Relaxed structures: In0.875Ga0.125As/In0.25Al0.75As on In0.625Al0.375As(001)

Each layer is strained to the substrate's lattice, and an alloy is one quasirandom cell.

A superlattice of the two layers (Al17As48Ga3In28), relaxed in r2SCAN:
96
Lattice="8.3835 0 0 0 8.3835 0 0 0 35.2248" pbc="T T T"
In 4.22 0.007 0.803
In 8.354 0.005 0.786
Ga 4.229 4.188 0.838
In 8.36 4.185 0.8
As 2.189 4.178 2.24
As 2.09 0.016 2.315
As 6.205 4.186 2.3
As 6.293 0.007 2.374
In 2.111 6.27 3.833
In 2.113 2.116 3.882
In 6.276 2.115 3.893
In 6.275 6.27 3.874
As 8.378 2.104 5.443
As 0.011 6.279 5.397
As 4.183 6.288 5.419
As 4.202 2.095 5.467
In 4.213 4.213 6.994
In 8.364 4.212 6.987
In 4.211 8.361 6.998
In 8.364 8.361 6.993
As 2.104 0.001 8.524
As 2.095 4.192 8.501
As 6.29 4.291 8.59
As 6.277 8.283 8.611
In 2.119 2.111 10.059
In 6.274 2.108 10.057
In 2.114 6.274 10.057
Ga 6.276 6.272 10.059
As 8.29 6.29 11.479
As 0.006 2.089 11.574
As 4.195 2.184 11.646
As 4.288 6.206 11.551
Ga 4.214 4.217 13.033
In 8.376 4.216 13.072
In 4.208 8.362 13.077
In 8.37 8.355 13.09
As 2.22 4.22 14.494
As 6.174 4.198 14.507
As 2.102 8.365 14.633
As 6.284 8.38 14.648
In 2.145 2.144 16.119
In 6.244 2.143 16.121
In 6.243 6.243 16.132
In 2.147 6.247 16.161
As 8.376 2.223 17.625
As 8.367 6.16 17.646
As 4.206 2.102 17.765
As 4.215 6.284 17.789
In 8.34 0.006 19.046
Al 4.229 0.007 19.101
Al 4.224 4.186 19.108
Al 8.347 4.186 19.088
As 2.181 0.005 20.427
As 2.089 4.188 20.358
As 6.289 4.18 20.527
As 6.199 0.012 20.597
In 2.104 2.114 21.949
In 2.105 6.27 21.938
Al 6.274 6.275 21.907
Al 6.273 2.109 21.951
As 4.288 2.103 23.423
As 8.283 2.095 23.401
As 4.308 6.278 23.382
As 8.265 6.288 23.361
Al 4.234 4.208 24.723
Al 8.33 4.209 24.718
Al 4.237 8.364 24.728
Al 8.333 8.365 24.722
As 2.099 4.289 25.98
As 2.092 8.285 26
As 6.274 4.192 26.117
As 6.287 8.382 26.137
Al 2.108 6.275 27.449
In 2.112 2.105 27.459
Al 6.273 2.107 27.466
Al 6.274 6.276 27.463
As 8.372 6.2 28.773
As 4.203 6.291 28.84
As 4.304 2.09 28.933
As 8.273 2.181 28.866
Al 4.237 4.21 30.222
Al 8.33 4.213 30.233
Al 4.239 8.363 30.245
In 8.32 8.358 30.287
As 2.096 4.193 31.454
As 2.21 8.382 31.595
As 6.276 4.215 31.668
As 6.151 8.366 31.809
In 2.135 2.143 33.074
Al 6.245 2.138 33.08
In 2.136 6.241 33.079
Al 6.245 6.248 33.114
As 8.284 2.101 34.443
As 8.293 6.282 34.463
As 4.29 2.216 34.581
As 4.283 6.169 34.601
